Relaxed surfaces of YAsO4 (I41/amd)

Miller indices refer to the conventional cell with roughly a = 7.0 Å, c = 6.2 Å. A slab's termination, or an adsorbate's site, needn't be the most stable one. Unless it was free, the lattice is the bulk crystal's, which may come from another functional.

A (100) slab (6 As, 24 O and 6 Y atoms), relaxed in r2SCAN:
36
Lattice="6.2977 0 0 0 7.0659 0 0 0 24.9299" pbc="T T F"
O 0.383 1.766 7.669
O 5.915 5.299 7.669
O 4.355 0.508 8.833
As 5.508 1.766 8.845
O 4.355 3.025 8.833
O 1.943 4.041 8.833
As 0.79 5.299 8.845
O 1.943 6.558 8.833
Y 2.282 1.766 8.998
Y 4.016 5.299 8.998
O 0.222 1.766 10.233
O 6.076 5.299 10.233
O 2.807 1.766 11.188
O 3.49 5.299 11.188
O 5 0.478 12.465
Y 0.742 1.766 12.465
As 3.914 1.766 12.465
O 5 3.055 12.465
O 1.298 4.011 12.465
As 2.384 5.299 12.465
Y 5.555 5.299 12.465
O 1.298 6.588 12.465
O 2.807 1.766 13.742
O 3.49 5.299 13.742
O 0.222 1.766 14.697
O 6.076 5.299 14.697
Y 2.282 1.766 15.932
Y 4.016 5.299 15.932
O 4.355 0.508 16.097
As 5.508 1.766 16.085
O 4.355 3.025 16.097
O 1.943 4.041 16.097
As 0.79 5.299 16.085
O 1.943 6.558 16.097
O 0.383 1.766 17.261
O 5.915 5.299 17.261

A (101) slab (6 As, 24 O and 6 Y atoms), relaxed in r2SCAN:
36
Lattice="5.9058 0 0 -1.6789 5.6621 0 0 0 28.2288" pbc="T T F"
O 3.12 2.579 7.906
O -1.152 4.769 7.906
Y 1.544 1.052 7.984
O 1.653 5.379 8.399
O -0.12 2.294 8.675
As 4.405 3.325 8.676
As 1.51 5.486 10.048
O 1.812 0.852 10.167
O 4.232 3.454 10.373
O 4.519 0.439 10.879
O 1.298 4.036 10.879
Y 0.155 2.089 11.194
Y 3.169 4.248 12.347
O 0.515 0.22 12.736
O 2.049 2.275 12.736
O 4.998 2.882 13.018
As 1.884 0.798 13.528
O 1.555 5.452 13.492
As 4.832 3.006 14.701
O 3.481 4.014 14.737
O 1.718 0.922 15.211
O 4.667 1.53 15.492
O 0.295 3.584 15.492
Y 1.868 5.219 15.882
Y 0.655 1.716 17.035
O 2.197 3.365 17.35
O 3.739 5.431 17.35
O 2.484 0.35 17.856
O 4.904 2.952 18.062
As 3.527 3.981 18.181
As 2.31 0.48 19.553
O 0.93 1.51 19.553
O 3.383 4.087 19.83
Y -0.734 2.753 20.245
O 3.596 1.225 20.323
O 0.282 4.698 20.323

A (310) slab (10 As, 40 O and 10 Y atoms), relaxed in r2SCAN:
60
Lattice="6.2977 0 0 -3.1489 11.1721 0 0 0 27.7874" pbc="T T F"
O 3.674 6.998 7.679
O 1.163 8.31 8.328
O 2.833 3.451 8.782
As 2.413 7.27 8.759
Y -0.734 7.173 8.973
O 1.37 5.958 9.196
O -1.143 5.033 9.48
O 3.535 0.117 9.924
As 3.988 3.849 9.902
Y 0.934 3.903 10.043
O 3.434 7.723 10.08
O 5.14 2.659 10.291
O 1.223 1.705 10.609
As 2.367 0.519 11.034
O -0.299 7.947 11.017
Y 5.439 0.577 11.172
O 2.983 4.29 11.218
O -1.939 10.493 11.408
O 1.879 9.598 11.858
O 0.365 4.617 12.113
As 0.792 8.371 12.239
Y 3.928 8.382 12.198
O 3.37 0.985 12.341
O 1.89 7.153 12.638
O 4.465 6.238 12.913
O -0.35 1.277 13.247
As -0.748 5.017 13.323
Y 2.424 5.025 13.328
O -0.321 8.787 13.432
O 4.46 3.798 13.739
O 1.837 2.905 14.048
O 3.47 9.088 14.356
As 0.748 1.687 14.464
Y 3.874 1.678 14.459
O 0.35 5.426 14.54
O 1.832 0.465 14.875
O 1.259 10.722 15.149
O 2.928 5.718 15.446
As 2.357 9.504 15.549
Y -0.779 9.493 15.59
O -0.365 2.086 15.674
O 1.27 8.277 15.929
O -1.21 7.382 16.38
O 3.315 2.413 16.57
Y 0.859 6.126 16.615
As 3.931 6.184 16.753
O 3.448 9.928 16.77
O -1.223 4.998 17.179
O 1.158 4.044 17.496
Y 5.364 2.8 17.744
O -0.285 10.153 17.707
As 2.31 2.855 17.885
O 2.763 6.586 17.863
O 1.143 1.67 18.308
O 4.928 0.745 18.592
Y -2.415 10.703 18.814
O 3.465 3.252 19.006
As 0.736 10.606 19.029
O 1.986 9.565 19.459
O -0.525 10.878 20.109

A (110) slab (6 As, 24 O and 6 Y atoms), relaxed in r2SCAN:
36
Lattice="5.9058 0 0 -2.548 5.3279 0 0 0 29.6039" pbc="T T F"
O -0.254 3.334 7.598
O 2.338 4.657 7.598
As 1.042 3.996 8.443
Y -0.637 1.332 8.662
O 3.293 0.077 9.404
O 1.339 2.587 9.404
O 0.43 0.086 10.176
O 4.202 2.578 10.176
Y 2.316 1.332 11.036
As -1.911 3.996 11.072
O 2.647 3.545 11.969
O -0.563 4.447 11.969
O 3.92 0.882 12.639
O 0.712 1.782 12.639
As -0.637 1.332 13.548
Y 1.042 3.996 13.556
O -0.822 2.742 14.456
O 2.906 5.25 14.456
O 2.131 2.742 15.147
O -0.047 5.25 15.147
Y -1.911 3.996 16.048
As 2.316 1.332 16.056
O 0.967 0.882 16.965
O 3.665 1.782 16.965
O -0.306 3.545 17.634
O 2.39 4.447 17.634
As 1.042 3.996 18.532
Y -0.637 1.332 18.568
O 3.382 0.086 19.428
O 1.249 2.578 19.428
O 0.34 0.077 20.199
O 4.291 2.587 20.199
Y 2.316 1.332 20.941
As -1.911 3.996 21.16
O 2.699 3.334 22.005
O -0.615 4.657 22.005
